Relaxed structures: Fm-3m RbF(100) on I41/amd BaCu2O2(001)

2 cells of RbF(100) on 1 of BaCu2O2(001), with [010] along [100]; the film is strained by +1.9% and +1.9% in the plane and −0.5% along its normal. The learned potential PET-MAD placed the film on the substrate, for up to three pairs of terminations. DFT then relaxed up to 6 Å on each side of the interface, with the rest of the substrate held and the rest of the film rigid, and the same atoms of each slab alone.

The interface (8 Ba, 16 Cu, 14 F, 16 O and 14 Rb atoms), relaxed in r2SCAN+rVV10:
68
Lattice="5.6927 0 0 0 5.6927 0 0 0 50.4" pbc="T T F"
Ba 2.846 5.625 6.628
O 5.657 0.018 6.664
Cu 5.679 1.822 6.693
O 2.84 2.892 7.044
Cu 1.48 2.893 8.237
Cu 4.196 2.895 8.243
O 2.843 0.006 9.346
Ba 5.687 0.007 9.268
O 5.687 2.953 9.305
Cu 2.845 1.444 10.504
Cu 2.845 4.246 10.492
O 2.846 2.846 11.704
Ba 0 2.846 11.808
O 0 0 11.911
Cu 1.423 0 13.061
Cu 4.269 0 13.061
O 2.846 0 14.211
Ba 2.846 2.846 14.315
O 0 2.846 14.418
Cu 0 1.423 15.568
Cu 0 4.269 15.568
O 0 0 16.718
Ba 2.846 0 16.821
O 2.846 2.846 16.925
Cu 1.423 2.846 18.075
Cu 4.269 2.846 18.075
O 0 2.846 19.224
Ba 0 0 19.328
O 2.846 0 19.432
Cu 2.854 1.426 20.578
Cu 2.854 4.271 20.58
O 2.861 2.848 21.728
O 0.007 0.053 21.931
Ba 0.016 2.857 21.858
Cu 4.271 0.001 23.071
Cu 1.426 5.692 23.078
O 2.848 0.005 24.215
Ba 2.868 2.78 24.342
O 5.595 2.949 24.397
Cu 0.008 4.706 24.918
F 0.052 5.39 26.851
Rb 2.892 5.459 26.949
F 2.867 2.604 27.023
Rb 0.028 2.414 27.066
F 0.028 2.565 29.83
Rb 2.875 2.591 29.8
Rb 0.035 5.399 29.766
F 2.882 5.441 29.766
Rb 0.033 2.578 32.565
F 2.88 2.578 32.565
F 0.033 5.424 32.565
Rb 2.88 5.424 32.565
F 0.033 2.578 35.344
Rb 2.88 2.578 35.344
Rb 0.033 5.424 35.344
F 2.88 5.424 35.344
Rb 0.033 2.578 38.124
F 2.88 2.578 38.124
F 0.033 5.424 38.124
Rb 2.88 5.424 38.124
F 0.03 2.58 40.932
Rb 2.89 2.587 40.903
Rb 0.043 5.433 40.903
F 2.876 5.426 40.932
F 2.878 2.576 43.638
F 0.032 5.423 43.638
Rb 0.033 2.578 43.687
Rb 2.879 5.425 43.687

The strained slab of Fm-3m RbF(100) alone (14 F and 14 Rb atoms), relaxed in r2SCAN+rVV10:
28
Lattice="5.6927 0 0 0 5.6927 0 0 0 30.24" pbc="T T F"
Rb 0.025 2.607 6.776
F 2.871 2.607 6.826
F 0.024 5.453 6.826
Rb 2.871 5.454 6.776
F 0.024 2.608 9.537
F 2.87 5.454 9.537
Rb 2.872 2.607 9.567
Rb 0.026 5.454 9.567
Rb 0.027 2.606 12.342
F 2.873 2.606 12.342
F 0.027 5.453 12.342
Rb 2.873 5.453 12.342
F 0.027 2.606 15.122
Rb 2.873 2.606 15.122
Rb 0.027 5.453 15.122
F 2.873 5.453 15.122
Rb 0.027 2.606 17.901
F 2.873 2.606 17.901
F 0.027 5.453 17.901
Rb 2.873 5.453 17.901
F 0.023 2.608 20.709
Rb 2.883 2.615 20.68
Rb 0.037 5.462 20.68
F 2.87 5.455 20.709
F 2.872 2.604 23.415
F 0.025 5.451 23.415
Rb 0.026 2.607 23.464
Rb 2.872 5.453 23.464
